Relaxed structures: BaAs2P

Films of BaAs2P with (001) faces were cut to different thicknesses. Each has the bulk's composition, and bare surfaces. Indices refer to the conventional cell of the ordered crystal (C2/m). The in-plane lattice was held at the bulk's, and all atoms relaxed.

The (001) surface of BaAs2P (C2/m), 4.5 Å film, relaxed in HSE06:
8
Lattice="7.1467 -0.0346 0 -2.6513 6.6368 0 0 0 15.9432" pbc="T T F"
Ba 4.367 1.858 6.445
As 1.186 1.817 7.184
As 3.239 4.832 7.184
P -0.3 5.035 7.556
P 1.447 3.846 8.387
As 2.613 0.428 8.76
As 5.055 4.015 8.76
Ba 6.578 0.353 9.498

The (001) surface of BaAs2P (C2/m), 4.5 Å film, relaxed in PBEsol:
8
Lattice="7.0185 -0.0003 0 -2.5724 6.5301 0 0 0 15.9432" pbc="T T F"
Ba 4.338 1.825 6.461
As 1.164 1.785 7.17
As 3.212 4.792 7.17
P -0.278 4.968 7.548
P 1.447 3.793 8.395
As 2.577 0.446 8.773
As 4.976 3.969 8.773
Ba 6.422 0.406 9.482

The (001) surface of BaAs2P (C2/m), 4.5 Å film, relaxed in r2SCAN:
8
Lattice="7.1612 -0.0418 0 -2.6633 6.6477 0 0 0 15.9432" pbc="T T F"
Ba 4.386 1.848 6.436
As 1.182 1.813 7.184
As 3.244 4.842 7.184
P -0.307 5.043 7.558
P 1.448 3.848 8.386
As 2.623 0.431 8.759
As 5.058 4.008 8.759
Ba 6.58 0.354 9.507

The (001) surface of BaAs2P (C2/m), 9.0 Å film, relaxed in HSE06:
16
Lattice="7.1467 -0.0346 0 -2.6513 6.6368 0 0 0 20.4569" pbc="T T F"
Ba 4.377 1.851 6.229
As 1.127 1.815 6.902
As 3.22 4.889 6.902
P -0.338 5.061 7.401
P 1.456 3.84 8.073
As 2.561 0.489 8.52
As 4.979 4.041 8.52
Ba 6.505 0.402 9.465
Ba 2.767 2.948 10.992
As -0.436 2.896 11.937
As 1.641 5.946 11.937
P -1.982 6.181 12.384
P -0.189 4.96 13.056
As 0.998 1.57 13.555
As 3.401 5.098 13.555
Ba 4.894 1.499 14.228

The (001) surface of BaAs2P (C2/m), 9.0 Å film, relaxed in PBEsol:
16
Lattice="7.0185 -0.0003 0 -2.5724 6.5301 0 0 0 20.4569" pbc="T T F"
Ba 4.395 1.786 6.334
As 1.161 1.74 6.965
As 3.252 4.812 6.965
P -0.267 4.96 7.465
P 1.504 3.754 8.146
As 2.575 0.461 8.627
As 4.96 3.965 8.627
Ba 6.365 0.444 9.478
Ba 2.756 2.902 10.979
As -0.472 2.885 11.83
As 1.589 5.912 11.83
P -1.974 6.123 12.311
P -0.203 4.917 12.992
As 0.942 1.606 13.492
As 3.297 5.064 13.492
Ba 4.726 1.561 14.123

The (001) surface of BaAs2P (C2/m), 9.0 Å film, relaxed in r2SCAN:
16
Lattice="7.1612 -0.0418 0 -2.6633 6.6477 0 0 0 20.4569" pbc="T T F"
Ba 4.406 1.835 6.234
As 1.127 1.809 6.912
As 3.228 4.895 6.912
P -0.342 5.067 7.402
P 1.455 3.843 8.077
As 2.574 0.483 8.53
As 4.991 4.034 8.53
Ba 6.51 0.402 9.478
Ba 2.777 2.943 10.979
As -0.448 2.903 11.927
As 1.632 5.958 11.927
P -1.993 6.191 12.38
P -0.195 4.967 13.055
As 0.999 1.578 13.545
As 3.396 5.098 13.545
Ba 4.882 1.51 14.223

The (001) surface of BaAs2P (C2/m), 13.5 Å film, relaxed in HSE06:
24
Lattice="7.1467 -0.0346 0 -2.6513 6.6368 0 0 0 24.9707" pbc="T T F"
As 0.593 2.079 6.55
As 2.778 5.289 6.55
Ba 4.017 2.096 6.556
P 1.028 4.131 7.061
P -0.64 5.268 7.965
As 2.844 0.35 9.227
As 5.212 3.828 9.227
Ba 6.555 0.368 9.32
Ba 2.586 3.071 11.042
As -0.81 3.108 11.255
As 1.307 6.217 11.255
P -0.189 4.96 12.498
P -2.011 6.201 12.472
As 1.261 1.417 13.715
As 3.639 4.91 13.715
Ba 5.012 1.419 13.928
As 2.386 0.662 15.744
Ba 1.043 4.121 15.651
As 4.754 4.139 15.744
P -1.56 5.894 17.006
P 6.569 0.358 17.909
As -0.142 2.445 18.421
Ba 3.581 2.393 18.415
As 2.169 5.838 18.421

The (001) surface of BaAs2P (C2/m), 13.5 Å film, relaxed in PBEsol:
24
Lattice="7.0185 -0.0003 0 -2.5724 6.5301 0 0 0 24.9707" pbc="T T F"
Ba 4.117 1.975 6.617
As 0.742 1.906 6.693
As 2.944 5.141 6.693
P 1.154 3.993 7.155
P -0.554 5.156 7.971
As 2.847 0.35 9.245
As 5.164 3.752 9.245
Ba 6.471 0.373 9.411
Ba 2.576 3.025 10.997
As -0.76 3.002 11.32
As 1.374 6.136 11.32
P -1.967 6.118 12.424
P -0.141 4.874 12.547
As 1.224 1.46 13.651
As 3.536 4.856 13.651
Ba 4.907 1.438 13.974
Ba 1.012 4.089 15.56
As 2.319 0.71 15.726
As 4.636 4.112 15.726
P -1.554 5.837 17
P 6.329 0.469 17.816
As -0.277 2.556 18.278
As 1.966 5.851 18.278
Ba 3.366 2.487 18.354

The (001) surface of BaAs2P (C2/m), 13.5 Å film, relaxed in r2SCAN:
24
Lattice="7.1612 -0.0418 0 -2.6633 6.6477 0 0 0 24.9707" pbc="T T F"
As 0.58 2.084 6.524
Ba 4.017 2.099 6.53
As 2.772 5.303 6.524
P 1.025 4.136 7.036
P -0.651 5.277 7.95
As 2.844 0.36 9.206
As 5.205 3.828 9.206
Ba 6.564 0.365 9.298
Ba 2.579 3.078 11.047
As -0.829 3.112 11.238
As 1.299 6.237 11.238
P -0.191 4.965 12.482
P -2.024 6.213 12.489
As 1.276 1.418 13.733
As 3.647 4.899 13.733
Ba 5.03 1.409 13.924
Ba 1.045 4.123 15.673
As 2.404 0.66 15.764
As 4.765 4.128 15.764
P -1.565 5.9 17.02
P 6.584 0.352 17.935
As -0.132 2.446 18.447
Ba 3.592 2.389 18.441
As 2.174 5.833 18.447
